Relaxed structures: P42/mnm TaO2(100) on Pnna GeAsSe(001)

7 cells of TaO2(100) on 2 of GeAsSe(001), with [010] along [100]; the film is strained by +2.9% and +2.0% in the plane and −3.5% along its normal. The learned potential PET-MAD placed the film on the substrate, for up to three pairs of terminations. DFT then relaxed up to 6 Å on each side of the interface, with the rest of the substrate held and the rest of the film rigid, and the same atoms of each slab alone.

The interface (32 As, 32 Ge, 70 O, 32 Se and 35 Ta atoms), relaxed in r2SCAN+rVV10:
201
Lattice="5.0911 0 0 0 20.3777 0 0 0 50.4" pbc="T T F"
Se 4.739 1.583 7.348
Se 2.9 8.609 7.346
Se 4.739 11.772 7.348
Se 2.9 18.798 7.346
As 2.148 4.232 7.624
As 0.402 5.965 7.623
As 2.148 14.42 7.624
As 0.402 16.154 7.623
Ge 3.823 0 8.831
Ge 3.823 10.189 8.831
Ge 1.03 2.556 9.022
Ge 1.521 7.64 9.024
Ge 1.03 12.745 9.022
Ge 1.521 17.829 9.024
Ge 3.821 5.096 9.227
Ge 3.821 15.285 9.227
As 2.145 0.879 10.423
As 0.406 9.315 10.428
As 2.145 11.068 10.423
As 0.406 19.503 10.428
Se 4.718 3.491 10.702
Se 2.925 6.698 10.702
Se 4.718 13.68 10.702
Se 2.925 16.887 10.702
Se 2.181 3.502 13.325
Se 0.365 6.687 13.325
Se 2.181 13.691 13.325
Se 0.365 16.875 13.325
As 4.691 0.873 13.56
As 2.945 9.316 13.56
As 4.691 11.062 13.56
As 2.945 19.505 13.56
Ge 1.273 5.094 14.811
Ge 1.273 15.283 14.811
Ge 3.595 2.547 14.987
Ge 4.041 7.642 14.987
Ge 3.595 12.736 14.987
Ge 4.041 17.831 14.987
Ge 1.273 0 15.162
Ge 1.273 10.189 15.162
As 4.691 4.222 16.413
As 2.945 5.967 16.413
As 4.691 14.411 16.413
As 2.945 16.156 16.413
Se 2.181 1.592 16.648
Se 0.365 8.597 16.648
Se 2.181 11.781 16.648
Se 0.365 18.785 16.648
Se 4.726 1.592 19.247
Se 2.91 8.597 19.247
Se 4.726 11.781 19.247
Se 2.91 18.785 19.247
As 2.146 4.222 19.482
As 0.4 5.967 19.482
As 2.146 14.411 19.482
As 0.4 16.156 19.482
Ge 3.818 0 20.733
Ge 3.818 10.189 20.733
Ge 1.05 2.547 20.908
Ge 1.496 7.642 20.908
Ge 1.05 12.736 20.908
Ge 1.496 17.831 20.908
Ge 3.818 5.094 21.084
Ge 3.818 15.283 21.084
As 2.146 0.873 22.335
As 0.4 9.316 22.335
As 2.146 11.062 22.335
As 0.4 19.505 22.335
Se 4.726 3.502 22.57
Se 2.91 6.687 22.57
Se 4.726 13.691 22.57
Se 2.91 16.875 22.57
Se 2.178 3.446 25.21
Se 0.343 6.685 25.197
Se 2.169 13.628 25.161
Se 0.332 16.873 25.176
As 4.693 0.845 25.493
As 2.921 9.292 25.473
As 4.662 11.029 25.467
As 2.951 19.483 25.493
Ge 1.252 15.244 26.613
Ge 1.258 5.07 26.651
Ge 3.587 2.526 26.897
Ge 4.025 7.612 26.88
Ge 3.561 12.716 26.871
Ge 4.036 17.777 26.888
Ge 1.249 10.178 27.063
Ge 1.276 20.349 27.087
As 4.686 14.394 28.248
As 2.895 16.089 28.25
As 4.693 4.219 28.275
As 2.918 5.93 28.272
Se 0.373 8.56 28.538
Se 2.108 11.802 28.527
Se 0.422 18.699 28.536
Se 2.184 1.562 28.572
O 4.403 11.214 30.811
O 4.331 16.712 30.824
O 4.096 2.364 31.212
O 3.53 8.188 31.176
O 3.534 19.717 31.178
O 3.93 5.177 31.274
O 3.373 13.966 31.269
Ta 4.269 9.799 32.097
Ta 4.267 18.128 32.125
Ta 4.071 0.786 32.247
Ta 4.069 6.762 32.266
Ta 4.12 12.47 32.261
Ta 4.115 15.458 32.295
Ta 4.653 3.763 32.574
O 0.256 8.196 33.012
O 0.255 19.741 32.999
O 0.199 13.954 33.132
O 0.334 5.533 33.153
O 0.304 11.103 33.179
O 0.331 16.808 33.165
O 0.186 1.994 33.327
O 2.796 9.565 33.411
O 2.801 18.36 33.418
O 2.64 0.909 33.458
O 2.702 6.662 33.534
O 3.096 3.775 33.583
O 2.647 12.528 33.554
O 2.642 15.393 33.569
Ta 1.674 2.47 34.573
Ta 1.682 5.07 34.568
Ta 1.658 8.23 34.553
Ta 1.721 10.859 34.576
Ta 1.619 13.95 34.634
Ta 1.72 17.075 34.584
Ta 1.656 19.705 34.554
O 0.656 0.849 35.641
O 0.635 6.674 35.598
O 0.568 9.557 35.643
O 0.653 12.5 35.564
O 0.659 15.419 35.554
O 0.565 18.371 35.641
O 0.615 3.778 35.741
O 3.175 2.305 35.904
O 3.171 5.235 35.907
O 3.15 8.095 35.894
O 3.189 11.101 35.882
O 3.108 13.959 35.918
O 3.191 16.82 35.88
O 3.166 19.833 35.874
Ta 4.204 0.861 36.962
Ta 4.204 3.772 36.962
Ta 4.204 6.683 36.962
Ta 4.204 9.594 36.962
Ta 4.204 12.505 36.962
Ta 4.204 15.416 36.962
Ta 4.204 18.327 36.962
O 0.148 2.316 38.052
O 0.148 5.227 38.052
O 0.148 8.139 38.052
O 0.148 11.05 38.052
O 0.148 13.961 38.052
O 0.148 16.872 38.052
O 0.148 19.783 38.052
O 2.748 0.855 38.349
O 2.748 3.766 38.349
O 2.748 6.677 38.349
O 2.748 9.588 38.349
O 2.748 12.5 38.349
O 2.748 15.411 38.349
O 2.748 18.322 38.349
Ta 1.636 2.312 39.344
Ta 1.636 5.223 39.344
Ta 1.636 8.134 39.344
Ta 1.636 11.045 39.344
Ta 1.636 13.956 39.344
Ta 1.636 16.867 39.344
Ta 1.636 19.779 39.344
O 0.582 0.857 40.465
O 0.582 3.768 40.465
O 0.582 6.679 40.465
O 0.582 9.59 40.465
O 0.582 12.501 40.465
O 0.582 15.412 40.465
O 0.582 18.324 40.465
O 2.994 2.32 40.881
O 2.994 5.231 40.881
O 2.994 8.142 40.881
O 2.994 11.053 40.881
O 2.994 13.964 40.881
O 2.994 16.875 40.881
O 2.994 19.786 40.881
Ta 4.198 0.866 41.674
Ta 4.198 3.777 41.674
Ta 4.198 6.688 41.674
Ta 4.198 9.6 41.674
Ta 4.198 12.511 41.674
Ta 4.198 15.422 41.674
Ta 4.198 18.333 41.674
O 4.524 2.319 42.915
O 4.524 5.231 42.915
O 4.524 8.142 42.915
O 4.524 11.053 42.915
O 4.524 13.964 42.915
O 4.524 16.875 42.915
O 4.524 19.786 42.915

The strained slab of P42/mnm TaO2(100) alone (70 O and 35 Ta atoms), relaxed in r2SCAN+rVV10:
105
Lattice="5.0911 0 0 0 20.3777 0 0 0 25.6" pbc="T T F"
O 4.295 16.705 6.748
O 4.241 11.144 6.754
O 4.001 5.142 7.145
O 3.567 8.16 7.07
O 3.563 19.692 7.069
O 3.981 2.331 7.153
O 3.353 13.93 7.198
Ta 4.219 9.756 8.081
Ta 4.223 18.097 8.066
Ta 4.034 0.758 8.177
Ta 4.032 6.715 8.175
Ta 4.074 12.424 8.207
Ta 4.08 15.424 8.193
Ta 4.607 3.739 8.497
O 0.213 8.146 8.941
O 0.214 19.706 8.942
O 0.157 13.928 9.049
O 0.293 11.088 9.078
O 0.283 16.775 9.091
O 0.217 1.97 9.166
O 0.194 5.509 9.193
O 2.734 9.523 9.328
O 2.743 18.337 9.332
O 2.625 0.857 9.409
O 2.613 6.617 9.399
O 3.048 3.737 9.499
O 2.603 12.498 9.488
O 2.61 15.355 9.49
Ta 1.638 2.439 10.498
Ta 1.637 5.039 10.498
Ta 1.611 8.188 10.489
Ta 1.676 10.828 10.515
Ta 1.679 17.035 10.51
Ta 1.613 19.665 10.487
Ta 1.577 13.939 10.554
O 0.605 0.829 11.549
O 0.612 12.462 11.479
O 0.609 15.393 11.484
O 0.608 6.654 11.553
O 0.521 9.523 11.571
O 0.523 18.332 11.572
O 0.576 3.737 11.67
O 3.136 2.273 11.826
O 3.138 5.206 11.824
O 3.121 8.057 11.801
O 3.152 11.066 11.802
O 3.149 16.788 11.807
O 3.117 19.801 11.809
O 3.058 13.922 11.851
Ta 4.161 0.829 12.89
Ta 4.161 3.74 12.89
Ta 4.161 6.651 12.89
Ta 4.161 9.562 12.89
Ta 4.161 12.473 12.89
Ta 4.161 15.385 12.89
Ta 4.161 18.296 12.89
O 0.105 2.285 13.98
O 0.105 5.196 13.98
O 0.105 8.107 13.98
O 0.105 11.018 13.98
O 0.105 13.929 13.98
O 0.105 16.84 13.98
O 0.105 19.751 13.98
O 2.705 0.824 14.277
O 2.705 3.735 14.277
O 2.705 6.646 14.277
O 2.705 9.557 14.277
O 2.705 12.468 14.277
O 2.705 15.379 14.277
O 2.705 18.29 14.277
Ta 1.593 2.28 15.272
Ta 1.593 5.191 15.272
Ta 1.593 8.103 15.272
Ta 1.593 11.014 15.272
Ta 1.593 13.925 15.272
Ta 1.593 16.836 15.272
Ta 1.593 19.747 15.272
O 0.539 0.825 16.393
O 0.539 3.736 16.393
O 0.539 6.648 16.393
O 0.539 9.559 16.393
O 0.539 12.47 16.393
O 0.539 15.381 16.393
O 0.539 18.292 16.393
O 2.951 2.288 16.809
O 2.951 5.199 16.809
O 2.951 8.11 16.809
O 2.951 11.021 16.809
O 2.951 13.932 16.809
O 2.951 16.843 16.809
O 2.951 19.755 16.809
Ta 4.155 0.835 17.602
Ta 4.155 3.746 17.602
Ta 4.155 6.657 17.602
Ta 4.155 9.568 17.602
Ta 4.155 12.479 17.602
Ta 4.155 15.39 17.602
Ta 4.155 18.301 17.602
O 4.481 2.288 18.843
O 4.481 5.199 18.843
O 4.481 8.11 18.843
O 4.481 11.021 18.843
O 4.481 13.932 18.843
O 4.481 16.843 18.843
O 4.481 19.754 18.843
